Relaxed surfaces of In5TaRh6 (Cmmm)

Miller indices refer to the conventional cell with roughly a = 4.4 Å, b = 13.0 Å, c = 7.0 Å. A slab's termination, or an adsorbate's site, needn't be the most stable one. Unless it was free, the lattice is the bulk crystal's, which may come from another functional.

A (100) slab (20 In, 24 Rh and 4 Ta atoms), relaxed in RPBE:
48
Lattice="7.0495 0 0 0 13.2503 0 0 0 21.5469" pbc="T T F"
In 0 0 7.082
In 3.525 4.358 7.147
In 3.525 8.892 7.147
In 0 4.398 7.275
In 0 8.852 7.275
Rh 1.869 2.068 7.57
Rh 5.181 2.068 7.57
Rh 1.927 6.625 7.575
Rh 5.123 6.625 7.575
Rh 1.869 11.182 7.57
Rh 5.181 11.182 7.57
Ta 3.525 0 7.681
In 0 2.176 9.647
In 0 6.625 9.555
Ta 3.525 6.625 9.559
In 0 11.074 9.647
Rh 1.852 0 9.718
Rh 5.198 0 9.718
In 3.525 2.258 9.707
Rh 1.81 4.469 9.687
Rh 5.239 4.469 9.687
Rh 1.81 8.781 9.687
Rh 5.239 8.781 9.687
In 3.525 10.992 9.707
In 3.525 4.367 11.839
Rh 1.852 6.625 11.829
Rh 5.198 6.625 11.829
In 3.525 8.883 11.839
Rh 1.81 2.156 11.86
Rh 5.239 2.156 11.86
In 0 4.449 11.9
In 0 8.801 11.9
Rh 1.81 11.094 11.86
Rh 5.239 11.094 11.86
In 0 0 11.992
Ta 3.525 0 11.988
Ta 3.525 6.625 13.866
Rh 1.927 0 13.972
Rh 5.123 0 13.972
Rh 1.869 4.557 13.977
Rh 5.181 4.557 13.977
Rh 1.869 8.693 13.977
Rh 5.181 8.693 13.977
In 0 2.227 14.272
In 0 11.024 14.272
In 3.525 2.267 14.4
In 3.525 10.984 14.4
In 0 6.625 14.465

A (100) slab with H added as an adsorbate (1 H, 20 In, 24 Rh and 4 Ta atoms), relaxed in RPBE with the first 24 atoms held:
49
Lattice="7.0495 0 0 0 13.2503 0 0 0 21.5469" pbc="T T F"
In 0 0 5.832
In 3.525 4.358 5.897
In 3.525 8.892 5.897
In 0 4.398 6.025
In 0 8.852 6.025
Rh 1.869 2.068 6.32
Rh 5.181 2.068 6.32
Rh 1.927 6.625 6.325
Rh 5.123 6.625 6.325
Rh 1.869 11.182 6.32
Rh 5.181 11.182 6.32
Ta 3.525 0 6.431
In 0 6.625 8.305
Ta 3.525 6.625 8.309
In 0 2.176 8.397
Rh 1.81 4.469 8.437
Rh 5.239 4.469 8.437
Rh 1.81 8.781 8.437
Rh 5.239 8.781 8.437
In 0 11.074 8.397
Rh 1.852 0 8.468
Rh 5.198 0 8.468
In 3.525 2.258 8.457
In 3.525 10.992 8.457
Rh 1.822 2.159 10.615
Rh 5.227 2.159 10.615
In 3.525 4.373 10.581
Rh 1.846 6.619 10.597
Rh 5.204 6.619 10.597
In 0 8.81 10.644
In 3.525 8.903 10.583
Rh 1.803 11.102 10.604
Rh 5.246 11.102 10.604
In 0 0.014 10.727
In 0 4.428 10.714
Ta 3.525 13.235 10.733
Ta 3.525 6.708 12.599
Rh 1.854 8.711 12.722
Rh 5.196 8.711 12.722
Rh 1.902 13.234 12.716
Rh 5.147 13.234 12.716
Rh 1.964 4.488 12.78
Rh 5.086 4.488 12.78
In 0 2.232 13.026
In 0 11.048 13.018
In 3.525 2.178 13.124
In 3.525 10.989 13.134
In 0 6.579 13.169
H 3.525 5.026 13.759

A (100) slab with H added as an adsorbate (1 H, 20 In, 24 Rh and 4 Ta atoms), relaxed in RPBE with the first 24 atoms held:
49
Lattice="7.0495 0 0 0 13.2503 0 0 0 21.5469" pbc="T T F"
In 0 0 5.832
In 3.525 4.358 5.897
In 3.525 8.892 5.897
In 0 4.398 6.025
In 0 8.852 6.025
Rh 1.869 2.068 6.32
Rh 5.181 2.068 6.32
Rh 1.927 6.625 6.325
Rh 5.123 6.625 6.325
Rh 1.869 11.182 6.32
Rh 5.181 11.182 6.32
Ta 3.525 0 6.431
In 0 6.625 8.305
Ta 3.525 6.625 8.309
In 0 2.176 8.397
Rh 1.81 4.469 8.437
Rh 5.239 4.469 8.437
Rh 1.81 8.781 8.437
Rh 5.239 8.781 8.437
In 0 11.074 8.397
Rh 1.852 0 8.468
Rh 5.198 0 8.468
In 3.525 2.258 8.457
In 3.525 10.992 8.457
Rh 5.223 2.145 10.61
Rh 1.805 2.176 10.624
In 3.535 4.372 10.596
Rh 1.856 6.613 10.597
Rh 5.19 6.623 10.591
In 7.04 8.807 10.644
In 3.529 8.888 10.588
Rh 1.806 11.1 10.6
Rh 5.234 11.099 10.611
In 0.004 0.005 10.73
In 0.001 4.433 10.661
Ta 3.521 13.238 10.729
Ta 3.478 6.663 12.627
Rh 5.217 4.53 12.713
Rh 1.855 8.721 12.705
Rh 5.171 8.685 12.737
Rh 1.924 13.232 12.715
Rh 5.152 13.24 12.72
Rh 1.912 4.438 12.768
In 7.048 2.214 13.032
In 0.002 11.034 13.019
In 3.545 2.211 13.115
In 3.536 10.985 13.142
In 0.009 6.612 13.152
H 2.77 5.29 13.989

A (100) slab with H added as an adsorbate (1 H, 20 In, 24 Rh and 4 Ta atoms), relaxed in RPBE with the first 24 atoms held:
49
Lattice="7.0495 0 0 0 13.2503 0 0 0 21.5469" pbc="T T F"
In 0 0 5.832
In 3.525 4.358 5.897
In 3.525 8.892 5.897
In 0 4.398 6.025
In 0 8.852 6.025
Rh 1.869 2.068 6.32
Rh 5.181 2.068 6.32
Rh 1.927 6.625 6.325
Rh 5.123 6.625 6.325
Rh 1.869 11.182 6.32
Rh 5.181 11.182 6.32
Ta 3.525 0 6.431
In 0 6.625 8.305
Ta 3.525 6.625 8.309
In 0 2.176 8.397
Rh 1.81 4.469 8.437
Rh 5.239 4.469 8.437
Rh 1.81 8.781 8.437
Rh 5.239 8.781 8.437
In 0 11.074 8.397
Rh 1.852 0 8.468
Rh 5.198 0 8.468
In 3.525 2.258 8.457
In 3.525 10.992 8.457
Rh 1.804 2.132 10.611
Rh 5.246 2.132 10.611
In 0 4.448 10.644
In 3.525 4.365 10.584
Rh 1.854 6.626 10.573
Rh 5.195 6.626 10.573
In 0 8.803 10.643
In 3.525 8.889 10.587
Rh 1.8 11.118 10.61
Rh 5.249 11.118 10.61
Ta 3.525 13.248 10.7
In 0 0.001 10.834
Ta 3.525 6.626 12.609
Rh 1.857 4.567 12.718
Rh 5.193 4.567 12.718
Rh 1.854 8.685 12.718
Rh 5.196 8.685 12.718
Rh 2.083 13.241 12.809
Rh 4.967 13.241 12.809
In 0 2.231 13.048
In 0 11.023 13.045
In 3.525 2.371 13.112
In 3.525 10.882 13.127
In 0 6.624 13.213
H 3.525 0.063 13.931

A (100) slab with H added as an adsorbate (1 H, 20 In, 24 Rh and 4 Ta atoms), relaxed in RPBE with the first 24 atoms held:
49
Lattice="7.0495 0 0 0 13.2503 0 0 0 21.5469" pbc="T T F"
In 0 0 5.832
In 3.525 4.358 5.897
In 3.525 8.892 5.897
In 0 4.398 6.025
In 0 8.852 6.025
Rh 1.869 2.068 6.32
Rh 5.181 2.068 6.32
Rh 1.927 6.625 6.325
Rh 5.123 6.625 6.325
Rh 1.869 11.182 6.32
Rh 5.181 11.182 6.32
Ta 3.525 0 6.431
In 0 6.625 8.305
Ta 3.525 6.625 8.309
In 0 2.176 8.397
Rh 1.81 4.469 8.437
Rh 5.239 4.469 8.437
Rh 1.81 8.781 8.437
Rh 5.239 8.781 8.437
In 0 11.074 8.397
Rh 1.852 0 8.468
Rh 5.198 0 8.468
In 3.525 2.258 8.457
In 3.525 10.992 8.457
Rh 1.828 2.103 10.611
Rh 5.242 2.159 10.617
In 3.516 4.362 10.589
Rh 1.855 6.625 10.57
Rh 5.192 6.625 10.587
In 3.515 8.888 10.59
Rh 5.24 11.091 10.618
Rh 1.829 11.151 10.611
Ta 3.561 0 10.724
In 0.002 4.44 10.655
In 0.004 8.812 10.655
In 7.032 -0.001 10.752
Ta 3.537 6.623 12.613
Rh 5.081 0.003 12.72
Rh 5.174 4.518 12.728
Rh 1.86 4.581 12.719
Rh 1.863 8.665 12.723
Rh 5.178 8.733 12.726
Rh 1.822 13.241 12.835
In 0.027 2.22 13.072
In 3.448 2.262 13.125
In 0.021 11.028 13.077
In 3.455 10.987 13.129
In 7.015 6.624 13.199
H 2.012 0.079 14.434

A (100) slab with S added as an adsorbate (20 In, 24 Rh, 1 S and 4 Ta atoms), relaxed in RPBE with the first 24 atoms held:
49
Lattice="7.0495 0 0 0 13.2503 0 0 0 21.5469" pbc="T T F"
In 0 0 5.832
In 3.525 4.358 5.897
In 3.525 8.892 5.897
In 0 4.398 6.025
In 0 8.852 6.025
Rh 1.869 2.068 6.32
Rh 5.181 2.068 6.32
Rh 1.927 6.625 6.325
Rh 5.123 6.625 6.325
Rh 1.869 11.182 6.32
Rh 5.181 11.182 6.32
Ta 3.525 0 6.431
In 0 6.625 8.305
Ta 3.525 6.625 8.309
In 0 2.176 8.397
Rh 1.81 4.469 8.437
Rh 5.239 4.469 8.437
Rh 1.81 8.781 8.437
Rh 5.239 8.781 8.437
In 0 11.074 8.397
Rh 1.852 0 8.468
Rh 5.198 0 8.468
In 3.525 2.258 8.457
In 3.525 10.992 8.457
Rh 1.817 2.165 10.616
Rh 5.232 2.165 10.616
In 3.525 4.391 10.604
Rh 1.852 6.611 10.596
Rh 5.197 6.611 10.596
In 0 8.806 10.618
In 3.525 8.879 10.583
Rh 1.811 11.101 10.601
Rh 5.239 11.101 10.601
In 0 0.009 10.717
In 0 4.433 10.693
Ta 3.525 13.233 10.717
Ta 3.525 6.759 12.709
Rh 1.822 8.738 12.696
Rh 5.228 8.738 12.696
Rh 1.894 13.224 12.708
Rh 5.155 13.224 12.708
Rh 1.937 4.414 12.787
Rh 5.113 4.414 12.787
In 0 2.234 13.018
In 0 11.043 13.02
In 3.525 2.136 13.105
In 0 6.574 13.126
In 3.525 10.984 13.104
S 3.525 5.194 14.478

A (100) slab with S added as an adsorbate (20 In, 24 Rh, 1 S and 4 Ta atoms), relaxed in RPBE with the first 24 atoms held:
49
Lattice="7.0495 0 0 0 13.2503 0 0 0 21.5469" pbc="T T F"
In 0 0 5.832
In 3.525 4.358 5.897
In 3.525 8.892 5.897
In 0 4.398 6.025
In 0 8.852 6.025
Rh 1.869 2.068 6.32
Rh 5.181 2.068 6.32
Rh 1.927 6.625 6.325
Rh 5.123 6.625 6.325
Rh 1.869 11.182 6.32
Rh 5.181 11.182 6.32
Ta 3.525 0 6.431
In 0 6.625 8.305
Ta 3.525 6.625 8.309
In 0 2.176 8.397
Rh 1.81 4.469 8.437
Rh 5.239 4.469 8.437
Rh 1.81 8.781 8.437
Rh 5.239 8.781 8.437
In 0 11.074 8.397
Rh 1.852 0 8.468
Rh 5.198 0 8.468
In 3.525 2.258 8.457
In 3.525 10.992 8.457
Rh 1.804 6.625 10.505
Rh 1.833 2.151 10.614
Rh 5.242 2.181 10.635
In 3.541 4.379 10.598
In 7.029 4.445 10.647
Rh 5.164 6.625 10.578
In 7.029 8.805 10.647
In 3.541 8.871 10.598
Rh 1.833 11.1 10.614
Rh 5.242 11.069 10.635
In 0.002 0 10.735
Ta 3.513 0 10.733
Ta 3.409 6.625 12.63
Rh 1.919 0 12.726
Rh 5.135 0 12.716
Rh 1.854 4.465 12.684
Rh 1.854 8.786 12.684
Rh 5.219 4.564 12.774
Rh 5.219 8.686 12.774
In 7.029 2.212 13.03
In 7.029 11.039 13.03
In 3.555 2.252 13.14
In 3.555 10.998 13.14
In 0.238 6.625 13.177
S 4.945 6.625 14.45
